Relaxed structures from a DFT study of SiH2I2 adsorbed on Si-terminated TiSi(210) (axes b < c < a)

They can include metastable forms and reference structures, such as a clean host or a free molecule. Learned potentials proposed many of the starting structures, and made any amorphous part.

A slab (H2I2Si33Ti32), relaxed in rev-vdW-DF2 with the first 36 atoms held:
69
Lattice="10.9641 0 0 -4.5495 8.8918 0 0 0 25" pbc="T T F"
Si -0.157 1.901 6
Si 4.657 3.206 6
Si -2.432 6.347 6
Si 2.382 7.652 6
Ti 2.087 3.151 6.142
Ti 6.984 4.295 6.142
Ti -0.188 7.597 6.142
Ti 4.709 8.741 6.142
Ti 1.447 0.019 6.636
Ti 6.344 1.162 6.636
Ti -0.828 4.465 6.636
Ti 4.069 5.608 6.636
Si 3.774 1.107 6.778
Si 8.588 2.413 6.778
Si 1.499 5.553 6.778
Si 6.313 6.859 6.778
Si 8.401 0.67 8.426
Si 2.251 1.975 8.426
Si 6.126 5.116 8.426
Si -0.024 6.421 8.426
Ti -0.319 1.92 8.568
Ti 4.578 3.064 8.568
Ti -2.594 6.366 8.568
Ti 2.303 7.51 8.568
Ti 7.73 3.234 9.062
Ti 1.663 4.377 9.062
Ti 5.455 7.68 9.062
Ti -0.612 8.823 9.062
Si 6.182 1.181 9.204
Si -0.907 4.322 9.204
Si 3.907 5.627 9.204
Si -3.182 8.768 9.204
Si -0.155 0.744 10.852
Si 3.72 3.885 10.852
Si -2.43 5.19 10.852
Si 1.445 8.331 10.852
Ti 8.239 0.676 11.032
Ti 2.171 1.838 11.044
Ti 5.965 5.15 11.004
Ti -0.107 6.273 11.017
Ti 5.322 1.99 11.489
Ti -0.732 3.146 11.504
Ti 3.064 6.472 11.49
Ti -3.011 7.595 11.5
Si 7.642 3.107 11.624
Si -0.756 8.795 11.623
Si 1.517 4.384 11.684
Si 5.376 7.57 11.69
Si 6.125 3.907 13.329
Ti -2.505 5.061 13.329
Ti 1.33 8.401 13.346
Ti -0.183 0.654 13.362
Ti 3.59 3.929 13.367
Si 1.339 2.724 13.517
Si -0.95 7.164 13.496
Si 3.927 8.407 13.531
Ti 2.941 0.82 13.768
Ti 7.837 1.974 13.896
Ti 0.677 5.272 14.034
Ti 5.612 6.315 13.97
Si -0.91 3.147 14.131
Si 2.977 6.34 14.113
Si 5.209 1.867 14.163
Si -3.174 7.652 14.164
Si 7.985 4.182 15.621
H 7.466 2.67 15.707
I 5.646 5.269 16.627
I 0.734 5.34 16.688
H 8.703 4.251 16.935

A slab (H2I2Si33Ti32), relaxed in rev-vdW-DF2 with the first 36 atoms held:
69
Lattice="10.9641 0 0 -4.5495 8.8918 0 0 0 25" pbc="T T F"
Si -0.157 1.901 6
Si 4.657 3.206 6
Si -2.432 6.347 6
Si 2.382 7.652 6
Ti 2.087 3.151 6.142
Ti 6.984 4.295 6.142
Ti -0.188 7.597 6.142
Ti 4.709 8.741 6.142
Ti 1.447 0.019 6.636
Ti 6.344 1.162 6.636
Ti -0.828 4.465 6.636
Ti 4.069 5.608 6.636
Si 3.774 1.107 6.778
Si 8.588 2.413 6.778
Si 1.499 5.553 6.778
Si 6.313 6.859 6.778
Si 8.401 0.67 8.426
Si 2.251 1.975 8.426
Si 6.126 5.116 8.426
Si -0.024 6.421 8.426
Ti -0.319 1.92 8.568
Ti 4.578 3.064 8.568
Ti -2.594 6.366 8.568
Ti 2.303 7.51 8.568
Ti 7.73 3.234 9.062
Ti 1.663 4.377 9.062
Ti 5.455 7.68 9.062
Ti -0.612 8.823 9.062
Si 6.182 1.181 9.204
Si -0.907 4.322 9.204
Si 3.907 5.627 9.204
Si -3.182 8.768 9.204
Si -0.155 0.744 10.852
Si 3.72 3.885 10.852
Si -2.43 5.19 10.852
Si 1.445 8.331 10.852
Ti 8.237 0.685 11.026
Ti 2.184 1.824 11.037
Ti 5.953 5.127 11.036
Ti -0.106 6.275 11.039
Ti 5.32 1.999 11.521
Ti -0.743 3.149 11.487
Ti 3.045 6.464 11.478
Ti -3.007 7.584 11.492
Si 7.631 3.12 11.614
Si 5.36 7.569 11.615
Si 1.522 4.371 11.663
Si -0.756 8.802 11.691
Ti -2.448 5.045 13.348
Ti 1.344 8.344 13.348
Ti -0.19 0.6 13.35
Si 1.294 2.687 13.407
Ti 3.606 3.884 13.39
Si 6.228 3.885 13.488
Si -0.926 7.134 13.538
Si 3.936 8.363 13.506
Ti 7.909 1.888 13.758
Ti 5.595 6.326 13.757
Ti 0.695 5.219 13.95
Ti 2.964 0.838 13.967
Si 2.956 6.329 14.094
Si -3.2 7.537 14.123
Si 5.345 1.789 14.198
Si -0.912 3.123 14.159
H 3.961 4.432 15.102
Si 3.391 3.012 15.751
I 2.37 0.646 16.722
I 1.285 4.518 16.733
H 4.302 3.064 16.932

A slab (H2I2Si33Ti32), relaxed in rev-vdW-DF2 with the first 36 atoms held:
69
Lattice="10.9641 0 0 -4.5495 8.8918 0 0 0 25" pbc="T T F"
Si -0.157 1.901 6
Si 4.657 3.206 6
Si -2.432 6.347 6
Si 2.382 7.652 6
Ti 2.087 3.151 6.142
Ti 6.984 4.295 6.142
Ti -0.188 7.597 6.142
Ti 4.709 8.741 6.142
Ti 1.447 0.019 6.636
Ti 6.344 1.162 6.636
Ti -0.828 4.465 6.636
Ti 4.069 5.608 6.636
Si 3.774 1.107 6.778
Si 8.588 2.413 6.778
Si 1.499 5.553 6.778
Si 6.313 6.859 6.778
Si 8.401 0.67 8.426
Si 2.251 1.975 8.426
Si 6.126 5.116 8.426
Si -0.024 6.421 8.426
Ti -0.319 1.92 8.568
Ti 4.578 3.064 8.568
Ti -2.594 6.366 8.568
Ti 2.303 7.51 8.568
Ti 7.73 3.234 9.062
Ti 1.663 4.377 9.062
Ti 5.455 7.68 9.062
Ti -0.612 8.823 9.062
Si 6.182 1.181 9.204
Si -0.907 4.322 9.204
Si 3.907 5.627 9.204
Si -3.182 8.768 9.204
Si -0.155 0.744 10.852
Si 3.72 3.885 10.852
Si -2.43 5.19 10.852
Si 1.445 8.331 10.852
Ti 8.237 0.685 11.026
Ti 2.184 1.824 11.037
Ti 5.953 5.127 11.036
Ti -0.106 6.275 11.039
Ti 5.32 1.999 11.521
Ti -0.743 3.149 11.487
Ti 3.045 6.465 11.478
Ti -3.006 7.584 11.492
Si 7.631 3.12 11.614
Si 5.36 7.569 11.615
Si 1.522 4.371 11.663
Si -0.756 8.802 11.69
Ti -2.448 5.045 13.348
Ti 1.344 8.343 13.348
Ti -0.189 0.6 13.351
Si 1.294 2.686 13.407
Ti 3.606 3.884 13.389
Si 6.228 3.885 13.488
Si -0.926 7.134 13.538
Si 3.936 8.363 13.506
Ti 7.909 1.888 13.758
Ti 5.596 6.326 13.757
Ti 2.965 0.837 13.966
Ti 0.696 5.219 13.952
Si 2.956 6.329 14.094
Si -3.199 7.537 14.123
Si 5.345 1.788 14.2
Si -0.912 3.123 14.159
H 3.96 4.432 15.103
Si 3.397 3.008 15.749
I 2.364 0.652 16.721
I 1.283 4.523 16.732
H 4.305 3.063 16.933

A slab (H2I2Si33Ti32), relaxed in rev-vdW-DF2 with the first 36 atoms held:
69
Lattice="10.9641 0 0 -4.5495 8.8918 0 0 0 25" pbc="T T F"
Si -0.157 1.901 6
Si 4.657 3.206 6
Si -2.432 6.347 6
Si 2.382 7.652 6
Ti 2.087 3.151 6.142
Ti 6.984 4.295 6.142
Ti -0.188 7.597 6.142
Ti 4.709 8.741 6.142
Ti 1.447 0.019 6.636
Ti 6.344 1.162 6.636
Ti -0.828 4.465 6.636
Ti 4.069 5.608 6.636
Si 3.774 1.107 6.778
Si 8.588 2.413 6.778
Si 1.499 5.553 6.778
Si 6.313 6.859 6.778
Si 8.401 0.67 8.426
Si 2.251 1.975 8.426
Si 6.126 5.116 8.426
Si -0.024 6.421 8.426
Ti -0.319 1.92 8.568
Ti 4.578 3.064 8.568
Ti -2.594 6.366 8.568
Ti 2.303 7.51 8.568
Ti 7.73 3.234 9.062
Ti 1.663 4.377 9.062
Ti 5.455 7.68 9.062
Ti -0.612 8.823 9.062
Si 6.182 1.181 9.204
Si -0.907 4.322 9.204
Si 3.907 5.627 9.204
Si -3.182 8.768 9.204
Si -0.155 0.744 10.852
Si 3.72 3.885 10.852
Si -2.43 5.19 10.852
Si 1.445 8.331 10.852
Ti 8.235 0.682 11.03
Ti 2.175 1.823 11.031
Ti 5.958 5.156 11.018
Ti -0.105 6.266 11.036
Ti 5.319 1.993 11.49
Ti -0.745 3.134 11.503
Ti 3.046 6.452 11.516
Ti -3.026 7.591 11.501
Si 7.63 3.12 11.631
Si 1.516 4.348 11.625
Si -0.761 8.791 11.616
Si 5.348 7.576 11.683
Ti -0.218 0.655 13.356
Ti 3.575 3.939 13.355
Si 6.125 3.934 13.378
Ti -2.487 5.051 13.397
Ti 1.306 8.392 13.351
Si 1.352 2.717 13.515
Si -0.967 7.184 13.494
Si 3.893 8.398 13.55
Ti 2.947 0.812 13.773
Ti 0.659 5.266 13.778
Ti 7.85 1.98 13.867
Ti 5.564 6.339 13.942
Si -0.869 3.134 14.143
Si -3.212 7.671 14.14
Si 5.211 1.872 14.162
Si 2.918 6.32 14.186
H -2.443 5.471 15.192
H 7.441 2.475 15.716
Si 8.061 3.966 15.654
I 5.845 5.202 16.605
I -1.479 3.908 17.709

A slab (H2I2Si33Ti32), relaxed in rev-vdW-DF2 with the first 36 atoms held:
69
Lattice="10.9641 0 0 -4.5495 8.8918 0 0 0 25" pbc="T T F"
Si -0.157 1.901 6
Si 4.657 3.206 6
Si -2.432 6.347 6
Si 2.382 7.652 6
Ti 2.087 3.151 6.142
Ti 6.984 4.295 6.142
Ti -0.188 7.597 6.142
Ti 4.709 8.741 6.142
Ti 1.447 0.019 6.636
Ti 6.344 1.162 6.636
Ti -0.828 4.465 6.636
Ti 4.069 5.608 6.636
Si 3.774 1.107 6.778
Si 8.588 2.413 6.778
Si 1.499 5.553 6.778
Si 6.313 6.859 6.778
Si 8.401 0.67 8.426
Si 2.251 1.975 8.426
Si 6.126 5.116 8.426
Si -0.024 6.421 8.426
Ti -0.319 1.92 8.568
Ti 4.578 3.064 8.568
Ti -2.594 6.366 8.568
Ti 2.303 7.51 8.568
Ti 7.73 3.234 9.062
Ti 1.663 4.377 9.062
Ti 5.455 7.68 9.062
Ti -0.612 8.823 9.062
Si 6.182 1.181 9.204
Si -0.907 4.322 9.204
Si 3.907 5.627 9.204
Si -3.182 8.768 9.204
Si -0.155 0.744 10.852
Si 3.72 3.885 10.852
Si -2.43 5.19 10.852
Si 1.445 8.331 10.852
Ti 8.233 0.689 11.037
Ti 2.173 1.835 11.043
Ti 5.952 5.14 11.029
Ti -0.107 6.275 11.02
Ti 5.319 1.998 11.499
Ti -0.747 3.147 11.492
Ti 3.063 6.45 11.507
Ti -3.016 7.586 11.486
Si 7.623 3.132 11.608
Si -0.758 8.797 11.608
Si 1.507 4.377 11.684
Si 5.366 7.566 11.66
Ti -0.196 0.646 13.342
Ti 1.31 8.416 13.342
Ti 3.585 3.917 13.426
Si 6.186 3.906 13.448
Ti -2.482 5.065 13.353
Si 1.297 2.725 13.515
Si -0.957 7.182 13.469
Si 3.94 8.407 13.507
Ti 2.942 0.83 13.752
Ti 7.839 1.903 13.756
Ti 5.601 6.34 13.919
Ti 0.592 5.246 14.008
Si -0.963 3.101 14.136
Si 2.848 6.406 14.075
Si -3.177 7.671 14.124
Si 5.251 1.837 14.159
H 3.652 3.611 15.358
Si 3.85 5.135 15.734
I 0.008 5.398 16.622
I 6.22 5.617 16.715
H 3.099 5.311 17.005
